Relaxed surfaces of MnNb4C4 (I4/m)

Miller indices refer to the conventional cell with roughly a = 6.9 Å, c = 4.4 Å. A slab's termination, or an adsorbate's site, needn't be the most stable one. Unless it was free, the lattice is the bulk crystal's, which may come from another functional.

A (001) slab (32 C, 8 Mn and 32 Nb atoms), relaxed in r2SCAN:
72
Lattice="7.0203 0 0 0 7.0203 0 0 0 30.3628" pbc="T T F"
C 2.133 0.73 7.332
C 6.29 2.133 7.332
C 0.73 4.887 7.332
C 4.887 6.29 7.332
Mn 0 0 7.361
Nb 4.344 1.263 7.516
Nb 1.263 2.676 7.516
Nb 5.757 4.344 7.516
Nb 2.676 5.757 7.516
Nb 2.198 0.796 9.641
C 4.208 1.428 9.608
Nb 6.224 2.198 9.641
C 1.428 2.812 9.608
Mn 3.51 3.51 9.633
C 5.592 4.208 9.608
Nb 0.796 4.822 9.641
C 2.812 5.592 9.608
Nb 4.822 6.224 9.641
Mn 0 0 11.843
Nb 4.337 1.299 11.827
Nb 1.299 2.683 11.827
Nb 5.721 4.337 11.827
Nb 2.683 5.721 11.827
C 2.063 0.688 11.854
C 6.333 2.063 11.854
C 0.688 4.958 11.854
C 4.958 6.333 11.854
Nb 2.223 0.824 14.071
C 4.204 1.451 14.067
Nb 6.196 2.223 14.071
C 1.451 2.816 14.067
Mn 3.51 3.51 14.067
C 5.569 4.204 14.067
Nb 0.824 4.798 14.071
C 2.816 5.569 14.067
Nb 4.798 6.196 14.071
Mn 0 0 16.295
C 2.059 0.694 16.296
Nb 4.334 1.287 16.292
C 6.327 2.059 16.296
Nb 1.287 2.686 16.292
Nb 5.733 4.334 16.292
C 0.694 4.961 16.296
Nb 2.686 5.733 16.292
C 4.961 6.327 16.296
Nb 2.211 0.827 18.536
C 4.198 1.447 18.508
Nb 6.193 2.211 18.536
C 1.447 2.822 18.508
Mn 3.51 3.51 18.519
C 5.573 4.198 18.508
Nb 0.827 4.809 18.536
C 2.822 5.573 18.508
Nb 4.809 6.193 18.536
Mn 0 0 20.73
Nb 4.306 1.312 20.722
Nb 1.312 2.714 20.722
Nb 5.708 4.306 20.722
Nb 2.714 5.708 20.722
C 2.082 0.698 20.755
C 6.322 2.082 20.755
C 0.698 4.939 20.755
C 4.939 6.322 20.755
Nb 2.247 0.834 22.846
Nb 6.186 2.247 22.846
Nb 0.834 4.774 22.846
Nb 4.774 6.186 22.846
C 4.24 1.377 23.031
C 1.377 2.78 23.031
Mn 3.51 3.51 23.002
C 5.643 4.24 23.031
C 2.78 5.643 23.031

A (100) slab (32 C, 8 Mn and 32 Nb atoms), relaxed in r2SCAN with the first 30 atoms held:
72
Lattice="7.0203 0 0 0 8.8945 0 0 0 28.133" pbc="T T F"
C 4.966 0.002 11.588
C 4.966 4.449 11.588
Nb 4.801 2.224 11.724
Nb 4.801 6.672 11.724
Nb 2.686 -0.001 12.191
Nb 2.686 4.446 12.191
C 2.823 2.222 12.356
C 2.823 6.669 12.356
C 0.688 0.002 12.954
C 0.688 4.449 12.954
Nb 0.824 2.224 13.119
Nb 0.824 6.672 13.119
Nb 5.729 -0.001 13.586
Nb 5.729 4.446 13.586
C 5.564 2.222 13.723
C 5.564 6.669 13.723
Mn 3.51 2.232 14.41
Mn 3.51 6.68 14.41
C 1.456 2.222 15.098
C 1.456 6.669 15.098
Nb 1.291 -0.001 15.234
Nb 1.291 4.446 15.234
Nb 6.196 2.224 15.702
Nb 6.196 6.672 15.702
C 6.333 0.002 15.867
C 6.333 4.449 15.867
C 4.198 2.222 16.464
C 4.198 6.669 16.464
Nb 4.334 -0.001 16.629
Nb 4.334 4.446 16.629
Mn 3.339 2.22 7.588
Mn 3.339 6.667 7.588
C 1.354 2.214 8.008
C 1.354 6.661 8.008
Nb 1.291 4.442 8.297
Nb 1.291 8.889 8.297
Nb 6.339 2.219 8.82
C 6.326 4.441 8.777
Nb 6.339 6.667 8.82
C 6.326 8.888 8.777
C 4.227 2.218 9.481
C 4.227 6.666 9.481
Nb 4.374 4.44 9.581
Nb 4.374 8.887 9.581
C 2.034 0 10.207
Nb 2.201 2.225 10.15
C 2.034 4.447 10.207
Nb 2.201 6.672 10.15
Mn 6.999 4.443 10.906
Mn 6.999 8.89 10.906
Nb 2.219 2.226 17.077
Nb 2.219 6.673 17.077
C 2.069 0 17.223
C 2.069 4.447 17.223
Mn 0.009 4.431 17.901
Mn 0.009 8.878 17.901
C 4.957 0.002 18.65
C 4.957 4.449 18.65
Nb 4.757 2.226 18.789
Nb 4.757 6.673 18.789
Nb 2.661 0.002 19.181
Nb 2.661 4.449 19.181
C 2.764 2.224 19.359
C 2.764 6.671 19.359
Nb 0.709 2.226 19.88
Nb 0.709 6.673 19.88
C 0.726 0 20.017
C 0.726 4.448 20.017
Nb 5.817 0.003 20.516
Nb 5.817 4.45 20.516
C 5.748 2.225 20.719
C 5.748 6.673 20.719
